Relaxed structures from a DFT study of a Ru vacancy in a stack of amorphous Al2O3 between Ru(0001) electrodes

They can include metastable forms and reference structures, such as a clean host or a free molecule. Learned potentials proposed many of the starting structures, and made any amorphous part.

A periodic cell (Al56O84Ru74), relaxed in r2SCAN:
214
Lattice="9.7515 0 0 0.3751 9.7442 0 0.039 -0.5959 27.3026" pbc="T T T"
Ru 3.356 0.324 0.042
Ru 8.583 1.616 0.03
Ru 4.036 2.875 0.033
Ru 9.37 4.185 0.025
Ru 4.794 5.473 0.01
Ru 7.502 6.192 -0.002
Ru 0.345 6.753 0.05
Ru 2.964 7.473 0.017
Ru 8.232 8.803 0.007
Ru 5.966 0.948 0.084
Ru 1.45 2.277 0.059
Ru 2.162 4.913 0.057
Ru 5.545 8.122 0.057
Ru 6.334 5.073 2.044
Ru 7.464 0.516 2.11
Ru 0.318 1.155 2.071
Ru 2.954 1.827 2.13
Ru 5.574 2.495 2.101
Ru 8.19 3.117 2.062
Ru 1.052 3.76 2.147
Ru 3.697 4.41 2.121
Ru 8.955 5.721 2.114
Ru 1.823 6.38 2.094
Ru 4.438 7.002 2.081
Ru 7.087 7.673 2.066
Ru 9.708 8.312 2.079
Ru 2.566 8.979 2.063
Ru 5.194 9.612 2.09
Ru 3.312 0.296 4.237
Ru 5.951 0.971 4.234
Ru 8.581 1.61 4.228
Ru 4.087 2.897 4.23
Ru 6.704 3.549 4.239
Ru 9.311 4.194 4.24
Ru 2.204 4.848 4.249
Ru 4.842 5.498 4.217
Ru 7.439 6.146 4.23
Ru 0.308 6.802 4.245
Ru 2.966 7.46 4.22
Ru 5.578 8.091 4.22
Ru 8.208 8.738 4.242
Ru 1.074 9.391 4.248
Ru 1.457 2.236 4.26
Ru 6.321 5.025 6.331
Ru 1.811 6.376 6.34
Ru 5.183 9.603 6.329
Ru 7.441 0.519 6.372
Ru 0.326 1.162 6.396
Ru 2.944 1.787 6.4
Ru 5.626 2.477 6.389
Ru 8.17 3.121 6.404
Ru 1.069 3.745 6.383
Ru 3.717 4.419 6.39
Ru 8.934 5.702 6.406
Ru 4.45 6.983 6.393
Ru 7.075 7.634 6.419
Ru 9.697 8.307 6.39
Ru 2.559 8.949 6.4
Ru 5.886 0.89 8.401
Ru 8.575 1.544 8.429
Ru 4.055 2.887 8.398
Ru 2.184 4.879 8.401
Ru 2.968 7.354 8.422
Ru 5.532 8.159 8.432
Ru 8.217 8.684 8.43
Ru 1.079 9.397 8.43
Ru 3.304 0.264 8.46
Ru 1.496 2.233 8.464
Ru 9.399 4.227 8.461
Ru 4.83 5.427 8.482
Ru 7.472 6.101 8.491
Ru 0.324 6.799 8.461
O 6.371 4.678 9.624
O 4.735 -0.078 9.967
O 8.529 1.26 10.489
Al 2.68 4.039 10.641
Al 7.855 7.355 10.819
O 8.879 4.279 11.035
O 1.53 2.567 11.069
Al 9.495 2.579 11.077
Al 7.042 4.656 11.238
O 7.256 8.904 11.38
Al 5.211 -0.003 11.682
O 6.613 6.318 11.695
O 4.034 3.737 11.838
O 1.861 5.103 11.909
Al 7.839 0.58 11.991
Al 9.889 5.294 12.144
O 9.12 6.879 12.13
O 6.263 1.308 12.337
O 3.874 1.131 12.448
Al 2.285 1.859 12.485
O 6.829 3.723 12.715
O 9.079 2.048 12.771
Al 5.27 2.728 12.774
O 4.907 8.543 12.843
Al 5.689 6.951 13.058
O 1.569 0.44 13.237
Al 3.091 4.678 13.204
O 8.976 9.329 13.294
O 4.271 6.026 13.471
Al 3.246 -0.215 13.71
O 9.442 4.58 13.724
Al 8.747 7.656 13.729
O 2.387 3.026 13.772
Al 9.683 0.752 14.054
Al 8.133 3.287 14.057
O 7.051 7.296 14.24
O 4.863 3.244 14.43
O 2.305 5.339 14.703
O 9.986 7.077 14.887
O 3.187 8.252 14.984
O 8.458 1.717 15.08
Al 0.594 5.29 15.095
O 3.68 0.807 15.187
Al 3.602 6.464 15.205
Al 3.328 2.584 15.252
O 7.332 4.129 15.466
O 0.506 -0.059 15.574
O 5.255 6.033 15.814
Al 5.561 4.215 15.865
Al 6.639 7.38 16.011
Al 1.24 7.984 16.081
O 1.87 2.364 16.408
O 7.913 8.731 16.442
Al 3.836 9.298 16.396
Al 7.692 0.788 16.477
O 3.942 3.655 16.625
O 9.761 4.764 16.579
O 2.563 6.818 16.762
Al 0.861 1.052 16.895
O 6.203 1.521 16.91
O 5.274 8.421 16.879
Al 8.11 4.618 17.09
O 7.523 6.396 17.318
O 2.1 -0.146 17.596
O 9.047 1.238 17.742
O 6.257 4.085 17.679
O 0.45 8.029 17.697
Al 2.675 3.12 17.81
Al 8.508 7.712 18.097
Al 5.637 2.406 18.261
Al 2.991 6.262 18.348
Al 5.606 7.955 18.543
O 3.876 1.938 18.598
O 4.741 6.396 18.61
O 8.614 3.988 18.817
O 2.546 4.652 18.834
O 1.21 2.567 18.993
O 7.206 8.572 19.023
Al 1.515 8.741 18.957
Al 5.731 5.051 19.066
Al 9.15 2.282 19.225
O 6.768 1.657 19.605
O 2.562 7.453 19.561
O 9.039 6.816 19.77
O 4.902 8.977 19.759
O 5.171 3.673 19.94
Al 1.65 3.862 20.14
O 10.059 9.178 20.143
Al 3.447 1.454 20.235
Al 8.525 5.146 20.236
O 6.749 5.845 20.214
Al 6.183 0.028 20.255
O 2.268 0.171 20.529
Al 3.575 8.248 20.824
Al 6.3 2.833 20.924
O 9.431 1.837 21.051
O 2.755 2.898 21.127
Al 8.922 8.073 21.074
O 7.794 3.802 21.199
O 0.535 4.758 21.167
O 4.9 1.11 21.252
O 7.282 -0.431 21.576
Al 0.722 0.389 21.553
O 4.894 7.318 21.797
Al 6.318 6.249 21.88
O 7.984 6.781 22.305
O 2.593 8.02 22.314
Al 8.44 2.615 22.383
O 6.519 2.387 22.621
O 9.908 8.805 22.579
Al 2.671 2.731 22.868
Al 5.057 0.949 23.044
O 1.656 1.296 23.017
Al 0.61 4.797 22.959
O 5.939 5.063 23.132
Al 7.962 -0.167 23.345
Al 4.132 7.736 23.401
O 4.228 2.436 23.576
O 9.126 3.764 23.585
O 2.163 4.241 23.576
O 3.788 -0.216 23.664
O 8.679 1.39 23.717
O 0.415 6.339 23.748
Al 1.465 7.758 23.657
Al 5.673 3.452 23.907
O 6.297 0.205 23.961
Al 8.473 6.691 24.028
Al 2.297 0.406 24.44
O 2.989 6.75 24.384
O 5.638 7.436 24.363
O 8.285 8.3 24.67
Al 5.921 5.804 24.91
Al 8.575 2.678 25.02
Al 2.896 5.107 25.048
O 1.54 8.941 24.959
O 4.644 4.581 25.118
O 6.822 3.016 25.167
O 7.645 5.683 25.154
Al 6.56 8.736 25.214
O 2.841 1.298 25.84
Ru 1.125 8.79 27.239
Ru 6.731 2.952 27.287

A periodic cell (Al56O84Ru74), relaxed in r2SCAN:
214
Lattice="9.7515 0 0 0.3751 9.7442 0 0.039 -0.5959 27.3026" pbc="T T T"
Ru 3.45 0.371 0.041
Ru 8.675 1.668 0.034
Ru 4.122 2.921 0.042
Ru 9.457 4.227 0.024
Ru 4.876 5.515 0.021
Ru 0.433 6.801 0.048
Ru 3.054 7.523 0.016
Ru 8.317 8.85 0.004
Ru 6.062 0.999 0.083
Ru 1.54 2.323 0.067
Ru 2.25 4.956 0.075
Ru 5.631 8.168 0.067
Ru 7.56 0.568 2.111
Ru 0.417 1.206 2.076
Ru 3.051 1.881 2.136
Ru 5.667 2.548 2.104
Ru 8.284 3.171 2.069
Ru 3.796 4.457 2.133
Ru 6.43 5.125 2.052
Ru 9.05 5.77 2.11
Ru 1.918 6.429 2.099
Ru 4.537 7.053 2.092
Ru 7.182 7.723 2.069
Ru 9.803 8.362 2.075
Ru 2.665 9.031 2.063
Ru 5.293 9.664 2.091
Ru 1.147 3.81 2.156
Ru 3.42 0.356 4.239
Ru 6.054 1.029 4.235
Ru 8.689 1.663 4.225
Ru 4.19 2.957 4.25
Ru 9.41 4.248 4.246
Ru 4.942 5.552 4.235
Ru 7.547 6.199 4.232
Ru 0.416 6.857 4.237
Ru 3.066 7.516 4.208
Ru 5.687 8.148 4.228
Ru 8.316 8.799 4.236
Ru 1.185 9.45 4.244
Ru 1.567 2.291 4.27
Ru 6.804 3.603 4.257
Ru 2.31 4.899 4.26
Ru 4.919 -0.08 6.337
Ru 1.931 6.435 6.338
Ru 7.553 0.584 6.367
Ru 0.446 1.222 6.398
Ru 3.066 1.863 6.44
Ru 5.732 2.527 6.4
Ru 8.283 3.18 6.413
Ru 1.178 3.807 6.403
Ru 3.82 4.476 6.417
Ru 6.435 5.085 6.37
Ru 9.065 5.753 6.372
Ru 4.568 7.062 6.389
Ru 7.177 7.703 6.391
Ru 9.818 8.363 6.379
Ru 2.675 9.009 6.4
Ru 6.011 0.921 8.414
Ru 8.681 1.586 8.421
Ru 2.25 4.935 8.427
Ru 7.603 6.255 8.426
Ru 0.46 6.853 8.449
Ru 3.088 7.409 8.419
Ru 5.668 8.184 8.436
Ru 8.332 8.754 8.407
Ru 1.2 9.445 8.427
Ru 3.401 0.324 8.468
Ru 1.625 2.293 8.484
Ru 4.268 3.014 8.474
Ru 9.465 4.294 8.47
Ru 4.996 5.484 8.486
O 5.748 4.081 9.822
O 4.783 -0.065 9.95
O 8.446 1.196 10.467
Al 2.544 4.012 10.665
Al 7.697 7.262 10.808
O 8.719 4.215 10.982
O 1.425 2.523 11.06
Al 9.387 2.528 11.069
Al 6.817 4.503 11.15
O 7.165 8.817 11.415
O 6.442 6.194 11.617
Al 5.137 -0.065 11.697
O 3.838 3.643 11.894
O 1.699 5.055 11.922
Al 7.756 0.518 11.982
Al 9.716 5.231 12.118
O 8.966 6.816 12.111
O 6.183 1.243 12.347
O 3.795 1.073 12.448
Al 2.22 1.843 12.48
O 6.706 3.662 12.706
O 8.971 2.001 12.755
Al 5.159 2.658 12.775
O 4.786 8.466 12.813
Al 5.57 6.863 13.018
O 1.482 0.411 13.21
Al 2.937 4.625 13.219
O 8.906 9.279 13.282
O 4.152 5.951 13.469
Al 3.138 -0.271 13.691
O 9.314 4.524 13.706
Al 8.635 7.612 13.704
O 2.258 2.971 13.812
Al 9.601 0.716 14.041
Al 8.009 3.232 14.037
O 6.936 7.238 14.203
O 4.775 3.161 14.439
O 2.184 5.305 14.713
O 9.879 7.032 14.862
O 3.069 8.195 14.97
O 8.366 1.669 15.067
Al 0.469 5.241 15.07
O 3.583 0.743 15.176
Al 3.507 6.404 15.204
Al 3.241 2.525 15.263
O 7.235 4.082 15.455
O 0.434 -0.096 15.561
O 5.165 5.987 15.802
Al 5.468 4.165 15.855
Al 6.545 7.331 15.987
Al 1.168 7.932 16.034
O 1.804 2.313 16.431
O 7.827 8.688 16.413
Al 3.741 9.238 16.384
Al 7.616 0.748 16.472
O 3.854 3.628 16.616
O 9.664 4.719 16.563
O 2.504 6.785 16.773
Al 0.788 1.004 16.892
O 6.139 1.483 16.939
O 5.193 8.382 16.864
Al 8.018 4.575 17.078
O 7.439 6.36 17.305
O 2.029 -0.186 17.601
O 8.981 1.202 17.737
O 6.184 4.061 17.669
O 0.374 7.979 17.656
Al 2.611 3.085 17.821
Al 8.434 7.674 18.065
Al 5.596 2.393 18.284
Al 2.962 6.232 18.354
Al 5.551 7.957 18.534
O 3.833 1.927 18.615
O 4.709 6.384 18.626
O 8.542 3.967 18.812
O 2.51 4.626 18.842
Al 1.439 8.663 18.913
O 1.146 2.556 19.004
O 7.162 8.557 19.003
Al 5.708 5.039 19.069
Al 9.078 2.254 19.225
O 6.789 1.647 19.607
O 2.532 7.442 19.557
O 9.01 6.81 19.755
O 4.873 8.989 19.758
O 5.171 3.643 19.939
Al 1.616 3.836 20.148
O 10.06 9.169 20.135
Al 8.501 5.135 20.228
O 6.729 5.83 20.219
Al 6.177 0.015 20.25
Al 3.444 1.442 20.258
O 2.282 0.173 20.61
Al 3.547 8.249 20.828
Al 6.299 2.813 20.935
O 9.407 1.824 21.061
O 2.743 2.894 21.133
Al 8.924 8.064 21.072
O 7.788 3.798 21.21
O 0.52 4.759 21.168
O 4.924 1.124 21.25
O 7.281 -0.443 21.57
Al 0.716 0.398 21.555
O 4.9 7.328 21.792
Al 6.319 6.257 21.881
O 7.995 6.779 22.3
O 2.596 7.969 22.328
Al 8.446 2.623 22.395
O 6.527 2.386 22.637
O 9.917 8.813 22.578
Al 2.677 2.745 22.876
Al 5.067 0.957 23.047
O 1.652 1.323 23.047
Al 0.623 4.811 22.958
O 5.95 5.068 23.136
Al 7.97 -0.158 23.341
Al 4.143 7.74 23.401
O 3.791 -0.209 23.647
O 4.239 2.448 23.578
O 9.148 3.769 23.591
O 2.185 4.268 23.573
O 8.686 1.396 23.726
Al 1.477 7.771 23.678
O 0.431 6.349 23.757
Al 5.69 3.458 23.917
O 6.305 0.211 23.968
Al 8.489 6.702 24.023
O 5.664 7.445 24.346
O 3.016 6.774 24.434
Al 2.32 0.43 24.45
O 8.306 8.311 24.667
Al 5.945 5.817 24.905
Al 8.601 2.685 25.025
O 1.563 8.965 24.972
O 4.673 4.593 25.134
Al 2.922 5.117 25.054
O 6.851 3.036 25.175
O 7.668 5.697 25.153
Al 6.582 8.736 25.215
O 2.911 1.316 25.842
Ru 1.211 8.835 27.242
Ru 6.814 3 27.295
Ru 7.627 5.644 27.298
